Relaxed structures from a DFT study of interstitial Al at the Frank partial of vacancy type in Si (Fd-3m)

They can include metastable forms and reference structures, such as a clean host or a free molecule. Learned potentials proposed many of the starting structures, and made any amorphous part.

The defect in the dipole's cell (AlSi616, charge -1), relaxed in r2SCAN:
617
Lattice="21.269 -20.057 -2.2998 19.0102 20.057 1.6686 0 0 15.3992" pbc="T T T"
Si 31.86 -7.108 -0.551
Si 34.037 -6.103 -0.575
Si 34.059 -3.718 -0.594
Si 36.273 -2.806 -0.618
Si 29.63 -3.419 -0.527
Si 22.977 -13.397 -0.36
Si 23.01 -11.048 -0.364
Si 29.708 -10.628 -0.445
Si 25.24 -10.191 -0.392
Si 25.273 -7.839 -0.39
Si 20.735 -7.298 -0.356
Si 27.464 -6.87 -0.426
Si 20.739 -4.989 -0.352
Si 27.496 -4.516 -0.395
Si 22.94 -4.212 -0.36
Si 18.618 -1.136 -0.373
Si 18.407 -17.283 -0.34
Si 20.684 -16.531 -0.347
Si 20.719 -14.181 -0.34
Si 16.164 -13.319 -0.3
Si 16.187 -10.954 -0.293
Si 18.47 -10.34 -0.328
Si 18.495 -8.02 -0.336
Si 14.018 -6.866 -0.292
Si 14.041 -4.535 -0.328
Si 16.349 -4.165 -0.345
Si 22.786 -1.926 -0.296
Si 11.749 -9.688 -0.19
Si 11.727 -7.305 -0.161
Si 24.904 -1.116 -0.246
Si 7.347 -6.029 -0.081
Si 24.922 1.154 -0.133
Si 7.384 -3.618 -0.042
Si 9.657 -2.877 -0.047
Si 2.805 -0.377 0.042
Si 7.308 0.44 0.131
Si 27.218 1.366 0.052
Si 9.545 -0.348 0.245
Si 30.764 0.291 1.089
Si 32.989 -0.463 1.222
Si 32.92 -2.916 1.318
Si 13.192 -1.363 1.273
Si 39.689 -0.382 1.307
Si 37.441 0.387 1.285
Si 30.747 -6.427 1.412
Si 30.784 -4.035 1.389
Si 15.471 -1.14 1.427
Si 30.588 2.923 1.355
Si 32.86 3.653 1.367
Si 32.898 6.082 1.406
Si 26.356 -13.274 1.54
Si 26.386 -10.901 1.529
Si 28.572 -9.919 1.492
Si 28.611 -7.538 1.491
Si 24.119 -7.147 1.54
Si 26.316 -3.874 1.536
Si 15.454 1.124 1.521
Si 28.515 7.468 1.546
Si 21.838 -17.291 1.578
Si 24.099 -16.495 1.57
Si 17.297 -14.127 1.617
Si 24.124 -14.135 1.563
Si 19.576 -13.427 1.591
Si 19.61 -11.088 1.592
Si 21.865 -10.322 1.566
Si 15.097 -10.089 1.64
Si 21.892 -7.989 1.565
Si 15.102 -7.744 1.627
Si 17.393 -7.241 1.592
Si 17.422 -4.943 1.58
Si 24.125 -4.817 1.558
Si 19.642 -4.227 1.574
Si 12.967 -3.646 1.595
Si 19.627 -1.921 1.562
Si 21.77 -1.149 1.623
Si 17.564 1.943 1.595
Si 23.94 4.191 1.647
Si 26.236 4.579 1.602
Si 26.25 6.922 1.593
Si 21.781 8.044 1.645
Si 28.494 9.826 1.552
Si 21.792 10.364 1.643
Si 24.069 10.998 1.607
Si 24.084 13.358 1.621
Si 12.822 -10.636 1.713
Si 26.104 -1.573 1.689
Si 21.737 1.152 1.667
Si 17.364 4.22 1.671
Si 12.775 4.401 1.736
Si 19.562 5.003 1.658
Si 19.546 7.31 1.668
Si 14.989 7.788 1.71
Si 15.019 10.147 1.714
Si 17.243 11.034 1.681
Si 17.272 13.387 1.681
Si 19.524 14.187 1.659
Si 19.552 16.537 1.668
Si 21.824 17.299 1.657
Si 8.399 -6.956 1.836
Si 10.651 -6.351 1.789
Si 10.661 -3.936 1.836
Si 23.885 1.914 1.761
Si 12.8 6.775 1.751
Si 10.564 10.554 1.769
Si 3.965 -3.537 1.906
Si 6.236 -2.786 1.897
Si 3.978 2.798 1.945
Si 10.69 3.133 1.931
Si 6.218 3.651 1.936
Si 6.228 6.041 1.911
Si 8.411 7.031 1.878
Si 6.185 -0.38 2.03
Si 27.712 0.134 2.037
Si 3.944 0.409 1.98
Si 10.571 0.674 2.227
Si 29.732 -0.706 2.962
Si 12.619 -0.117 3.142
Si 29.601 -3.189 3.242
Si 36.278 -2.802 3.235
Si 36.317 -0.405 3.207
Si 34.087 0.39 3.162
Si 31.881 -7.129 3.326
Si 34.04 -6.081 3.271
Si 34.051 -3.681 3.25
Si 34.005 2.81 3.276
Si 36.275 3.563 3.266
Si 29.608 3.983 3.337
Si 29.711 -10.631 3.41
Si 27.474 -6.82 3.419
Si 27.511 -4.443 3.435
Si 16.466 -1.901 3.374
Si 14.246 1.576 3.443
Si 29.602 6.418 3.394
Si 31.85 7.029 3.351
Si 18.413 -17.283 3.519
Si 20.688 -16.529 3.508
Si 20.721 -14.178 3.512
Si 22.979 -13.392 3.491
Si 23.014 -11.04 3.486
Si 18.467 -10.344 3.522
Si 25.245 -10.174 3.457
Si 18.491 -8.025 3.514
Si 25.282 -7.815 3.457
Si 20.731 -7.302 3.493
Si 20.73 -4.994 3.498
Si 14.037 -4.54 3.52
Si 16.344 -4.169 3.504
Si 22.93 -4.22 3.489
Si 18.609 -1.139 3.475
Si 18.57 1.161 3.524
Si 27.304 3.687 3.535
Si 25.163 7.788 3.521
Si 25.159 10.137 3.522
Si 27.423 10.726 3.483
Si 22.944 14.162 3.548
Si 16.163 -13.324 3.551
Si 16.184 -10.959 3.557
Si 14.013 -6.873 3.556
Si 22.772 -1.937 3.553
Si 24.884 -1.121 3.607
Si 20.714 1.934 3.583
Si 13.979 3.854 3.634
Si 20.652 4.24 3.58
Si 16.165 4.807 3.606
Si 22.865 4.964 3.572
Si 16.158 7.133 3.625
Si 22.879 7.265 3.567
Si 18.379 7.991 3.596
Si 18.395 10.323 3.6
Si 20.645 11.104 3.571
Si 13.91 13.226 3.645
Si 20.671 13.443 3.578
Si 16.128 14.124 3.611
Si 16.15 16.489 3.606
Si 18.403 17.297 3.597
Si 11.748 -9.701 3.655
Si 11.722 -7.313 3.686
Si 24.858 1.147 3.72
Si 11.665 7.463 3.691
Si 11.703 9.847 3.689
Si 13.881 10.854 3.65
Si 7.342 -6.011 3.765
Si 7.382 -3.607 3.806
Si 9.658 -2.873 3.802
Si 9.554 6.302 3.801
Si 2.805 -0.378 3.895
Si 0.556 0.39 3.873
Si 27.136 1.394 3.885
Si 7.357 2.87 3.864
Si 9.544 3.877 3.85
Si 7.308 0.439 3.981
Si 9.546 -0.347 4.093
Si 30.722 0.336 4.953
Si 13.196 -1.362 5.124
Si 32.96 -0.443 5.056
Si 37.442 0.388 5.145
Si 30.723 -6.359 5.225
Si 30.734 -3.923 5.179
Si 32.908 -2.887 5.166
Si 39.69 -0.382 5.162
Si 30.592 2.904 5.234
Si 32.862 3.648 5.221
Si 28.571 -9.905 5.335
Si 28.611 -7.517 5.329
Si 15.475 -1.14 5.282
Si 32.898 6.074 5.261
Si 28.54 7.375 5.341
Si 21.839 -17.29 5.431
Si 24.1 -16.493 5.422
Si 24.125 -14.132 5.413
Si 19.574 -13.428 5.442
Si 26.356 -13.269 5.388
Si 19.609 -11.088 5.442
Si 26.386 -10.894 5.376
Si 21.864 -10.322 5.415
Si 21.891 -7.988 5.413
Si 17.392 -7.241 5.441
Si 24.118 -7.145 5.389
Si 17.419 -4.943 5.43
Si 24.125 -4.816 5.403
Si 19.638 -4.228 5.424
Si 26.316 -3.869 5.38
Si 12.969 -3.645 5.443
Si 19.62 -1.922 5.411
Si 15.456 1.123 5.374
Si 17.566 1.942 5.449
Si 26.251 6.925 5.439
Si 28.506 9.767 5.371
Si 24.06 11.018 5.439
Si 17.295 -14.129 5.469
Si 15.096 -10.089 5.49
Si 15.101 -7.744 5.476
Si 26.079 -1.575 5.544
Si 21.761 -1.15 5.471
Si 21.718 1.152 5.523
Si 17.359 4.218 5.52
Si 23.942 4.188 5.494
Si 26.242 4.587 5.456
Si 19.552 5.004 5.505
Si 19.54 7.311 5.515
Si 21.773 8.047 5.491
Si 21.788 10.368 5.489
Si 17.245 11.033 5.532
Si 17.275 13.386 5.532
Si 24.08 13.373 5.461
Si 19.526 14.187 5.509
Si 19.554 16.537 5.519
Si 21.825 17.298 5.509
Si 12.822 -10.634 5.563
Si 10.653 -6.348 5.634
Si 23.86 1.915 5.626
Si 12.777 4.397 5.585
Si 12.804 6.77 5.6
Si 14.992 7.784 5.562
Si 15.024 10.142 5.566
Si 10.575 10.539 5.634
Si 8.401 -6.952 5.664
Si 10.662 -3.934 5.684
Si 6.237 -2.788 5.75
Si 8.413 7.028 5.731
Si 3.967 -3.542 5.758
Si 27.7 0.126 5.844
Si 3.947 0.409 5.831
Si 3.978 2.799 5.796
Si 10.692 3.131 5.781
Si 6.218 3.651 5.787
Si 6.229 6.04 5.762
Si 6.186 -0.381 5.881
Si 10.571 0.672 6.077
Si 29.707 -0.701 6.825
Si 12.617 -0.118 6.991
Si 34.051 0.389 7.016
Si 31.871 -7.112 7.132
Si 34.035 -6.075 7.112
Si 34.04 -3.675 7.095
Si 29.591 -3.182 7.097
Si 36.27 -2.8 7.082
Si 36.294 -0.403 7.056
Si 33.995 2.809 7.136
Si 36.268 3.561 7.12
Si 29.71 -10.628 7.249
Si 16.477 -1.895 7.228
Si 29.605 3.984 7.212
Si 29.602 6.419 7.245
Si 31.848 7.031 7.201
Si 22.979 -13.391 7.34
Si 23.014 -11.04 7.335
Si 25.245 -10.172 7.306
Si 25.282 -7.813 7.305
Si 20.73 -7.301 7.342
Si 27.476 -6.819 7.264
Si 20.73 -4.994 7.346
Si 27.507 -4.442 7.28
Si 22.929 -4.22 7.336
Si 18.623 -1.135 7.334
Si 14.244 1.575 7.293
Si 25.145 7.849 7.333
Si 25.15 10.179 7.348
Si 27.425 10.731 7.292
Si 18.404 -17.281 7.374
Si 20.683 -16.529 7.36
Si 20.72 -14.178 7.362
Si 16.16 -13.322 7.402
Si 16.184 -10.956 7.408
Si 18.467 -10.343 7.371
Si 18.491 -8.023 7.363
Si 14.021 -6.862 7.405
Si 14.043 -4.531 7.37
Si 16.35 -4.162 7.356
Si 22.759 -1.938 7.402
Si 18.574 1.164 7.383
Si 20.716 1.939 7.445
Si 27.297 3.692 7.384
Si 20.645 4.245 7.424
Si 22.855 4.971 7.411
Si 22.876 7.273 7.409
Si 18.382 7.989 7.448
Si 20.647 11.103 7.422
Si 20.673 13.442 7.428
Si 22.947 14.155 7.402
Si 18.405 17.297 7.449
Si 11.753 -9.68 7.501
Si 11.73 -7.298 7.534
Si 24.864 -1.116 7.459
Si 13.979 3.854 7.486
Si 16.167 4.804 7.459
Si 16.161 7.129 7.477
Si 11.672 7.449 7.542
Si 11.716 9.827 7.541
Si 18.398 10.322 7.451
Si 13.883 10.859 7.496
Si 13.912 13.237 7.49
Si 16.132 14.125 7.462
Si 16.151 16.49 7.459
Si 7.348 -6.028 7.613
Si 24.853 1.153 7.579
Si 7.385 -3.618 7.656
Si 9.658 -2.877 7.652
Si 2.808 -0.379 7.745
Si 0.561 0.39 7.723
Si 27.136 1.383 7.694
Si 7.358 2.868 7.714
Si 9.545 3.873 7.7
Si 9.557 6.296 7.651
Si 7.308 0.438 7.832
Si 9.546 -0.349 7.943
Si 30.669 0.298 8.847
Si 32.927 -0.455 8.913
Si 30.749 -3.992 8.998
Si 32.899 -2.907 9.021
Si 13.194 -1.363 8.973
Si 39.688 -0.382 9.006
Si 37.439 0.388 8.988
Si 30.738 -6.399 9.054
Si 15.473 -1.14 9.13
Si 30.565 2.923 9.135
Si 32.843 3.649 9.078
Si 32.893 6.081 9.114
Si 28.52 7.473 9.143
Si 26.356 -13.272 9.236
Si 26.385 -10.899 9.223
Si 28.572 -9.914 9.179
Si 28.611 -7.532 9.171
Si 24.116 -7.149 9.237
Si 26.307 -3.879 9.224
Si 15.452 1.124 9.226
Si 26.192 4.729 9.211
Si 26.231 7.03 9.238
Si 28.5 9.831 9.195
Si 21.84 -17.291 9.279
Si 24.101 -16.495 9.269
Si 17.29 -14.126 9.321
Si 24.124 -14.135 9.261
Si 19.571 -13.429 9.291
Si 19.608 -11.088 9.291
Si 21.863 -10.323 9.264
Si 15.11 -10.066 9.338
Si 21.89 -7.99 9.262
Si 15.113 -7.725 9.325
Si 17.403 -7.228 9.292
Si 17.432 -4.931 9.281
Si 24.12 -4.82 9.25
Si 19.652 -4.217 9.277
Si 12.968 -3.646 9.294
Si 19.644 -1.911 9.271
Si 21.79 -1.137 9.337
Si 17.563 1.943 9.303
Si 23.931 4.207 9.334
Si 21.78 8.047 9.342
Si 21.792 10.366 9.34
Si 24.068 11.004 9.301
Si 24.084 13.362 9.318
Si 12.837 -10.601 9.411
Si 26.085 -1.583 9.371
Si 21.747 1.167 9.38
Si 17.364 4.219 9.373
Si 12.778 4.394 9.438
Si 19.56 5.004 9.359
Si 19.545 7.311 9.368
Si 14.993 7.783 9.409
Si 15.026 10.141 9.412
Si 17.248 11.032 9.382
Si 17.277 13.385 9.382
Si 19.528 14.186 9.36
Si 19.556 16.536 9.369
Si 21.827 17.296 9.36
Si 8.403 -6.962 9.523
Si 10.653 -6.349 9.486
Si 10.662 -3.935 9.535
Si 23.896 1.929 9.505
Si 12.806 6.766 9.453
Si 10.57 10.549 9.458
Si 3.968 -3.544 9.609
Si 6.239 -2.793 9.599
Si 27.707 0.107 9.638
Si 3.98 2.797 9.645
Si 10.692 3.129 9.632
Si 6.219 3.651 9.635
Si 6.229 6.041 9.609
Si 8.412 7.03 9.575
Si 6.187 -0.384 9.731
Si 3.948 0.407 9.681
Si 10.57 0.67 9.927
Si 29.629 -0.957 10.611
Si 12.616 -0.119 10.842
Si 34.055 -3.712 10.928
Si 29.547 -3.347 10.899
Si 36.272 -2.805 10.927
Si 36.296 -0.406 10.895
Si 34.055 0.381 10.851
Si 31.865 -7.114 10.988
Si 34.038 -6.098 10.953
Si 33.968 2.808 10.994
Si 36.25 3.56 10.977
Si 29.555 4.241 10.982
Si 29.585 6.585 11.04
Si 31.859 7.075 11.046
Si 29.708 -10.628 11.1
Si 27.453 -6.875 11.11
Si 27.469 -4.522 11.121
Si 16.473 -1.896 11.076
Si 14.242 1.574 11.146
Si 27.249 3.924 11.1
Si 18.408 -17.287 11.215
Si 20.684 -16.532 11.205
Si 20.717 -14.183 11.21
Si 22.974 -13.399 11.189
Si 23.007 -11.051 11.184
Si 18.479 -10.326 11.222
Si 25.236 -10.193 11.155
Si 18.505 -8.008 11.213
Si 25.265 -7.842 11.153
Si 20.744 -7.286 11.193
Si 20.75 -4.977 11.199
Si 14.042 -4.534 11.221
Si 16.35 -4.163 11.205
Si 22.954 -4.198 11.192
Si 18.616 -1.135 11.181
Si 18.576 1.164 11.232
Si 25.165 7.81 11.218
Si 25.159 10.15 11.22
Si 27.429 10.717 11.158
Si 16.171 -13.291 11.251
Si 16.197 -10.931 11.257
Si 14.019 -6.864 11.257
Si 22.823 -1.908 11.264
Si 24.949 -1.092 11.323
Si 27.19 1.643 11.289
Si 20.72 1.939 11.294
Si 13.98 3.854 11.338
Si 20.656 4.245 11.28
Si 16.168 4.808 11.309
Si 22.867 4.975 11.268
Si 16.161 7.133 11.327
Si 22.883 7.275 11.263
Si 18.383 7.99 11.299
Si 18.399 10.322 11.302
Si 13.882 10.855 11.338
Si 20.65 11.101 11.274
Si 13.91 13.229 11.327
Si 20.675 13.44 11.28
Si 16.129 14.124 11.308
Si 22.949 14.152 11.254
Si 16.15 16.489 11.303
Si 18.404 17.296 11.295
Si 11.752 -9.685 11.356
Si 11.727 -7.302 11.387
Si 24.951 1.177 11.444
Si 11.666 7.462 11.386
Si 11.705 9.845 11.38
Si 7.348 -6.03 11.466
Si 7.385 -3.619 11.507
Si 9.658 -2.878 11.503
Si 9.544 3.876 11.549
Si 9.555 6.301 11.498
Si 2.807 -0.38 11.593
Si 0.557 0.389 11.571
Si 7.358 2.869 11.563
Si 7.308 0.437 11.681
Si 9.545 -0.349 11.794
Si 30.721 -0.33 12.624
Si 33.032 -0.566 12.743
Al 29.184 1.507 12.691
Si 13.193 -1.364 12.824
Si 37.434 0.384 12.835
Si 30.724 -6.391 12.913
Si 30.737 -3.98 12.866
Si 32.949 -2.973 12.866
Si 39.685 -0.383 12.855
Si 32.834 3.708 12.926
Si 28.57 -9.918 13.033
Si 28.606 -7.537 13.027
Si 15.472 -1.141 12.98
Si 30.47 3.512 13.014
Si 32.908 6.118 12.959
Si 28.531 7.439 13.046
Si 21.839 -17.291 13.127
Si 24.101 -16.496 13.119
Si 24.124 -14.136 13.111
Si 19.572 -13.429 13.14
Si 26.356 -13.274 13.087
Si 19.609 -11.088 13.141
Si 26.384 -10.903 13.075
Si 21.864 -10.325 13.115
Si 21.892 -7.991 13.114
Si 17.402 -7.23 13.141
Si 24.12 -7.156 13.09
Si 17.43 -4.934 13.13
Si 24.131 -4.826 13.109
Si 19.651 -4.219 13.125
Si 26.332 -3.913 13.091
Si 12.968 -3.647 13.145
Si 19.639 -1.914 13.111
Si 15.452 1.123 13.075
Si 17.561 1.944 13.15
Si 26.244 4.615 13.135
Si 26.253 6.946 13.142
Si 28.503 9.804 13.072
Si 17.292 -14.126 13.163
Si 15.107 -10.069 13.192
Si 15.111 -7.729 13.177
Si 21.783 -1.141 13.173
Si 21.759 1.16 13.221
Si 17.365 4.221 13.223
Si 23.951 4.203 13.19
Si 19.562 5.004 13.21
Si 19.547 7.311 13.219
Si 21.783 8.046 13.195
Si 21.793 10.365 13.194
Si 17.245 11.033 13.231
Si 24.07 11 13.157
Si 17.273 13.386 13.231
Si 24.085 13.359 13.171
Si 19.526 14.186 13.209
Si 19.554 16.536 13.218
Si 21.826 17.295 13.209
Si 12.833 -10.609 13.265
Si 10.652 -6.351 13.338
Si 26.124 -1.618 13.251
Si 23.909 1.928 13.333
Si 12.775 4.401 13.286
Si 12.801 6.776 13.3
Si 14.99 7.788 13.259
Si 15.021 10.147 13.261
Si 10.567 10.55 13.312
Si 8.402 -6.964 13.378
Si 10.661 -3.937 13.386
Si 6.238 -2.792 13.449
Si 8.412 7.031 13.425
Si 3.967 -3.544 13.458
Si 3.947 0.408 13.529
Si 3.98 2.798 13.494
Si 10.691 3.133 13.481
Si 6.219 3.651 13.484
Si 6.229 6.041 13.458
Si 6.187 -0.384 13.58
Si 10.569 0.673 13.777
Si 27.862 -0.187 13.878
Si 29.825 -1.063 14.669
Si 12.615 -0.118 14.69
Si 34.056 0.374 14.697
Si 36.299 -0.406 14.75
Si 33.978 2.806 14.814
Si 36.257 3.561 14.808
Si 16.474 -1.898 14.924
Si 31.852 7.065 14.907
Si 14.24 1.577 14.993
Si 29.558 4.244 15.02
Si 29.572 6.589 15.019
Si 27.429 10.716 15.019
Si 18.578 1.163 15.074
Si 20.723 1.936 15.131
Si 27.304 3.693 15.07
Si 20.66 4.243 15.129
Si 22.873 4.969 15.118
Si 22.884 7.269 15.116
Si 25.167 7.8 15.075
Si 18.382 7.99 15.148
Si 25.161 10.143 15.075
Si 20.648 11.102 15.124
Si 20.673 13.44 15.129
Si 22.948 14.152 15.104
Si 18.401 17.296 15.145
Si 13.978 3.857 15.186
Si 16.166 4.809 15.158
Si 16.159 7.135 15.176
Si 11.665 7.464 15.238
Si 11.702 9.848 15.235
Si 18.397 10.323 15.151
Si 13.879 10.859 15.193
Si 13.905 13.234 15.185
Si 16.126 14.125 15.159
Si 16.146 16.489 15.153
Si 9.554 6.303 15.349
Si 0.556 0.39 15.419
Si 7.357 2.871 15.412
Si 9.544 3.878 15.399
